Relaxed structures from a DFT study of SiMeCl3 adsorbed on fluorinated monoclinic HfO2(-111), with 18.3 F per nm²

They can include metastable forms and reference structures, such as a clean host or a free molecule. Learned potentials proposed many of the starting structures, and made any amorphous part.

A slab (CCl3F48H3Hf36O48Si), relaxed in r2SCAN+rVV10 with the first 48 atoms held:
140
Lattice="11.8704 0 0 -4.9449 11.0328 0 0 0 32" pbc="T T F"
F 9.338 1.95 5.002
F 3.736 5.632 5
F -1.868 9.308 5
F 0.893 5.012 5.549
F 6.496 1.331 5.55
F 7.156 8.689 5.55
F 2.478 2.905 5.79
F 8.741 6.584 5.793
F 3.136 10.257 5.793
F -0.059 2.375 5.91
F 6.208 6.051 5.912
F 0.603 9.726 5.913
F 7.902 3.656 6.112
F 2.297 7.333 6.113
F -3.308 11.009 6.113
F 10.588 0.273 6.436
F 4.982 3.952 6.436
F -0.624 7.63 6.437
O 4.238 0.622 6.831
Hf 9.644 2.478 6.787
O -1.368 4.301 6.831
Hf 4.039 6.155 6.787
O 4.898 7.978 6.832
Hf -1.566 9.832 6.787
Hf 6.326 0.195 7.047
Hf 0.721 3.875 7.045
Hf 6.986 7.552 7.046
Hf 3.796 2.488 7.232
Hf -1.809 6.166 7.234
Hf 4.457 9.844 7.234
F 8.348 0.873 7.5
F 2.743 4.551 7.499
F -2.862 8.229 7.502
Hf 0.484 0.349 7.714
Hf 6.749 4.027 7.713
Hf 1.143 7.705 7.713
F 1.806 2.053 7.871
O 5.873 2.157 7.941
F 8.072 5.729 7.873
O 0.267 5.835 7.941
F 2.467 9.407 7.875
O 6.533 9.512 7.942
O -0.677 2.062 8.205
O 5.588 5.74 8.205
O -0.017 9.419 8.206
O 8.494 3.226 8.455
O 2.889 6.904 8.455
O -2.716 10.583 8.455
O 3.811 2.912 9.17
O -1.794 6.593 9.171
O 4.473 10.266 9.175
O 6.605 0.205 9.486
O 0.994 3.88 9.477
O 7.261 7.558 9.479
O 0.211 0.251 9.817
O 6.477 3.926 9.816
O 0.87 7.606 9.815
Hf 5.5 1.974 10.091
Hf -0.101 5.65 10.088
Hf 6.166 9.326 10.092
O 4.211 0.42 10.267
Hf -0.293 2.311 10.297
O -1.397 4.098 10.264
Hf 5.971 5.989 10.295
O 4.871 7.774 10.273
Hf 0.37 9.667 10.299
O 9.63 1.683 10.536
Hf 8.532 3.472 10.51
O 4.024 5.362 10.53
Hf 2.923 7.147 10.513
O -1.576 9.04 10.539
Hf -2.68 10.826 10.515
Hf 8.347 0.124 10.72
Hf 2.738 3.81 10.715
Hf -2.866 7.487 10.715
O 1.76 1.852 10.986
O 8.024 5.53 10.983
O 2.421 9.201 10.99
O 7.246 1.901 11.346
O 1.636 5.58 11.331
O -3.963 9.258 11.332
O 4.431 2.87 11.637
O -1.176 6.537 11.637
O 5.095 10.214 11.65
O -0.258 2.57 12.349
O 5.994 6.217 12.351
O 0.404 9.919 12.352
O 2.653 0.056 12.609
O 8.907 3.728 12.606
O 3.304 7.395 12.608
F 0.172 0.061 12.925
O 2.365 3.625 12.855
F 6.434 3.724 12.95
O -3.24 7.295 12.852
F 0.824 7.405 12.937
O 3.029 10.963 12.852
Hf 1.488 1.764 13.083
Hf 7.751 5.439 13.08
Hf 2.15 9.109 13.093
F 5.482 1.232 13.31
F -0.114 4.896 13.32
F 6.163 8.551 13.303
Hf 4.438 3.286 13.581
Hf -1.166 6.956 13.575
Hf 5.118 10.633 13.587
Hf 7.531 1.901 13.707
Hf 1.913 5.582 13.761
Hf -3.685 9.25 13.768
O 9.611 1.475 13.906
O -1.592 8.829 13.948
Hf -1.414 3.301 14.04
O 3.998 5.155 13.976
Hf 4.854 6.977 14.037
Hf -0.747 10.658 14.037
F 3.236 1.835 14.385
F -2.362 5.496 14.379
F 3.924 9.17 14.371
F 0.322 2.105 14.69
F 6.605 5.801 14.69
F 0.979 9.462 14.688
F 8.326 3.347 14.911
F 2.702 7.07 14.91
F -2.859 10.724 14.92
F 5.744 2.886 15.032
F 0.164 6.546 15.016
F 6.51 10.176 14.978
F 7.302 0.75 15.195
F 1.743 4.43 15.25
F 8.057 8.08 15.249
F 4.539 0.175 15.816
F -1.09 3.827 15.821
F 5.177 7.501 15.82
Cl 9.783 0.623 17.087
H 6.378 1.299 17.362
Cl 2.618 9.23 17.489
C 6.869 1.215 18.331
Si 3.267 11.002 18.256
H 7.272 2.187 18.62
H 6.132 0.904 19.073
Cl 4.044 10.652 20.106

A slab (CCl3F48H3Hf36O48Si), relaxed in r2SCAN+rVV10 with the first 48 atoms held:
140
Lattice="11.8704 0 0 -4.9449 11.0328 0 0 0 32" pbc="T T F"
F 9.338 1.95 5.002
F 3.736 5.632 5
F -1.868 9.308 5
F 0.893 5.012 5.549
F 6.496 1.331 5.55
F 7.156 8.689 5.55
F 2.478 2.905 5.79
F 8.741 6.584 5.793
F 3.136 10.257 5.793
F -0.059 2.375 5.91
F 6.208 6.051 5.912
F 0.603 9.726 5.913
F 7.902 3.656 6.112
F 2.297 7.333 6.113
F -3.308 11.009 6.113
F 10.588 0.273 6.436
F 4.982 3.952 6.436
F -0.624 7.63 6.437
O 4.238 0.622 6.831
Hf 9.644 2.478 6.787
O -1.368 4.301 6.831
Hf 4.039 6.155 6.787
O 4.898 7.978 6.832
Hf -1.566 9.832 6.787
Hf 6.326 0.195 7.047
Hf 0.721 3.875 7.045
Hf 6.986 7.552 7.046
Hf 3.796 2.488 7.232
Hf -1.809 6.166 7.234
Hf 4.457 9.844 7.234
F 8.348 0.873 7.5
F 2.743 4.551 7.499
F -2.862 8.229 7.502
Hf 0.484 0.349 7.714
Hf 6.749 4.027 7.713
Hf 1.143 7.705 7.713
F 1.806 2.053 7.871
O 5.873 2.157 7.941
F 8.072 5.729 7.873
O 0.267 5.835 7.941
F 2.467 9.407 7.875
O 6.533 9.512 7.942
O -0.677 2.062 8.205
O 5.588 5.74 8.205
O -0.017 9.419 8.206
O 8.494 3.226 8.455
O 2.889 6.904 8.455
O -2.716 10.583 8.455
O 3.812 2.908 9.171
O -1.796 6.591 9.176
O 4.474 10.27 9.171
O 6.604 0.197 9.477
O 0.999 3.889 9.488
O 7.264 7.561 9.491
O 0.21 0.25 9.817
O 6.475 3.928 9.816
O 0.874 7.603 9.817
Hf 5.512 1.967 10.087
Hf -0.121 5.661 10.108
Hf 6.17 9.328 10.091
O 4.215 0.418 10.269
Hf -0.29 2.319 10.305
O -1.4 4.099 10.262
Hf 5.974 5.991 10.299
O 4.866 7.777 10.263
Hf 0.363 9.663 10.293
Hf 8.53 3.469 10.517
O 4.019 5.359 10.536
Hf 2.931 7.151 10.499
O -1.586 9.044 10.519
Hf -2.682 10.83 10.515
O 9.64 1.683 10.55
Hf 8.348 0.127 10.713
Hf 2.743 3.79 10.706
Hf -2.853 7.487 10.736
O 1.754 1.852 10.988
O 8.026 5.528 10.984
O 2.421 9.202 10.989
O 7.249 1.896 11.327
O -3.966 9.264 11.349
O 1.635 5.581 11.357
O 4.44 2.848 11.64
O 5.084 10.207 11.636
O -1.158 6.56 11.661
O 6 6.258 12.344
O 0.374 9.854 12.349
O -0.233 2.631 12.356
O 2.653 0.071 12.592
O 8.905 3.725 12.61
O 3.268 7.372 12.611
O 2.392 3.599 12.848
F 0.142 0.08 12.92
F 6.438 3.735 12.912
O -3.259 7.301 12.867
O 3.019 10.963 12.852
Hf 1.486 1.756 13.105
Hf 7.74 5.439 13.073
F 0.816 7.364 13.139
Hf 2.127 9.108 13.082
F 5.511 1.18 13.294
F 6.133 8.575 13.318
F -0.119 4.994 13.427
Hf 4.477 3.26 13.577
Hf 2.009 5.572 13.607
Hf 5.082 10.637 13.571
Hf -1.222 6.983 13.661
Hf 7.544 1.895 13.757
Hf -3.716 9.28 13.752
O 9.637 1.487 13.911
O 4.051 5.141 13.875
O -1.654 8.883 13.952
Hf -0.763 10.671 14.039
Hf -1.404 3.33 14.053
Hf 4.855 6.986 14.062
F 3.271 1.821 14.378
F -2.421 5.48 14.386
F 3.895 9.155 14.368
F 0.32 2.136 14.694
F 6.581 5.79 14.689
F 1.006 9.541 14.693
F 8.358 3.345 14.932
F 2.745 6.985 14.917
F -2.966 10.817 14.867
F 5.873 2.799 14.965
F 6.413 10.23 15.007
F 7.439 0.724 15.243
F 1.659 4.549 15.169
F 8 8.13 15.245
F -0.238 6.768 15.299
F 4.448 0.12 15.841
F -1.096 3.828 15.848
F 5.191 7.519 15.837
Cl 4.177 4.256 17.006
H 0.814 5.144 17.307
Cl 1.853 1.955 17.483
Si 2.58 3.714 18.205
C 1.305 5.029 18.273
H 1.762 5.976 18.563
H 0.556 4.759 19.019
Cl 3.365 3.374 20.054

A slab (CCl3F48H3Hf36O48Si), relaxed in r2SCAN+rVV10 with the first 48 atoms held:
140
Lattice="11.8704 0 0 -4.9449 11.0328 0 0 0 32" pbc="T T F"
F 9.338 1.95 5.002
F 3.736 5.632 5
F -1.868 9.308 5
F 0.893 5.012 5.549
F 6.496 1.331 5.55
F 7.156 8.689 5.55
F 2.478 2.905 5.79
F 8.741 6.584 5.793
F 3.136 10.257 5.793
F -0.059 2.375 5.91
F 6.208 6.051 5.912
F 0.603 9.726 5.913
F 7.902 3.656 6.112
F 2.297 7.333 6.113
F -3.308 11.009 6.113
F 10.588 0.273 6.436
F 4.982 3.952 6.436
F -0.624 7.63 6.437
O 4.238 0.622 6.831
Hf 9.644 2.478 6.787
O -1.368 4.301 6.831
Hf 4.039 6.155 6.787
O 4.898 7.978 6.832
Hf -1.566 9.832 6.787
Hf 6.326 0.195 7.047
Hf 0.721 3.875 7.045
Hf 6.986 7.552 7.046
Hf 3.796 2.488 7.232
Hf -1.809 6.166 7.234
Hf 4.457 9.844 7.234
F 8.348 0.873 7.5
F 2.743 4.551 7.499
F -2.862 8.229 7.502
Hf 0.484 0.349 7.714
Hf 6.749 4.027 7.713
Hf 1.143 7.705 7.713
F 1.806 2.053 7.871
O 5.873 2.157 7.941
F 8.072 5.729 7.873
O 0.267 5.835 7.941
F 2.467 9.407 7.875
O 6.533 9.512 7.942
O -0.677 2.062 8.205
O 5.588 5.74 8.205
O -0.017 9.419 8.206
O 8.494 3.226 8.455
O 2.889 6.904 8.455
O -2.716 10.583 8.455
O 3.812 2.908 9.175
O -1.796 6.591 9.175
O 4.474 10.27 9.17
O 6.603 0.201 9.479
O 0.999 3.888 9.49
O 7.264 7.56 9.488
O 0.21 0.252 9.817
O 6.475 3.927 9.817
O 0.874 7.603 9.817
Hf 5.508 1.97 10.092
Hf -0.118 5.661 10.108
Hf 6.17 9.327 10.089
O 4.215 0.419 10.272
Hf -0.289 2.319 10.306
O -1.4 4.099 10.265
Hf 5.974 5.991 10.297
O 4.866 7.777 10.259
Hf 0.364 9.664 10.292
O 9.638 1.683 10.549
Hf 8.531 3.47 10.515
O 4.019 5.359 10.534
Hf 2.93 7.15 10.5
O -1.585 9.045 10.519
Hf -2.683 10.829 10.514
Hf 8.348 0.125 10.711
Hf 2.744 3.792 10.714
Hf -2.853 7.487 10.733
O 1.756 1.852 10.989
O 8.027 5.528 10.982
O 2.419 9.202 10.988
O 7.249 1.897 11.333
O -3.966 9.264 11.345
O 1.635 5.579 11.358
O 5.087 10.206 11.633
O 4.438 2.852 11.652
O -1.161 6.559 11.657
O 5.996 6.256 12.339
O 0.377 9.859 12.349
O -0.232 2.625 12.357
O 2.651 0.064 12.59
O 8.894 3.715 12.611
O 3.276 7.378 12.605
O 3.023 10.961 12.847
F 0.144 0.077 12.922
O 2.391 3.601 12.862
F 6.431 3.74 12.917
O -3.261 7.303 12.865
Hf 1.485 1.756 13.102
Hf 7.739 5.442 13.068
F 0.815 7.368 13.118
Hf 2.13 9.106 13.083
F 5.515 1.183 13.294
F 6.136 8.574 13.318
F -0.127 4.99 13.417
Hf 4.476 3.265 13.596
Hf 1.997 5.575 13.621
Hf 5.084 10.636 13.567
Hf 7.556 1.903 13.726
Hf -1.222 6.983 13.654
Hf -3.714 9.28 13.751
O 9.646 1.486 13.9
O 4.043 5.146 13.894
O -1.652 8.883 13.947
Hf -0.761 10.67 14.027
Hf -1.404 3.332 14.06
Hf 4.853 6.989 14.06
F 3.275 1.805 14.368
F -2.42 5.477 14.381
F 3.897 9.159 14.369
F 0.34 2.148 14.703
F 6.583 5.806 14.678
F 1.006 9.544 14.692
F 8.366 3.336 14.927
F 2.731 7.009 14.905
F -2.962 10.813 14.87
F 5.896 2.791 14.965
F 6.412 10.229 15.008
F 7.452 0.733 15.227
F 1.629 4.575 15.182
F 8.005 8.131 15.247
F -0.223 6.773 15.279
F 4.45 0.123 15.837
F 5.177 7.508 15.841
F -1.115 3.806 15.859
Cl 3.828 3.852 16.895
H 6.244 1.422 17.227
Cl 6.947 4.701 17.656
C 5.876 1.73 18.205
Si 5.402 3.498 18.2
H 5.016 1.111 18.461
H 6.66 1.574 18.949
Cl 4.73 4.087 20.028
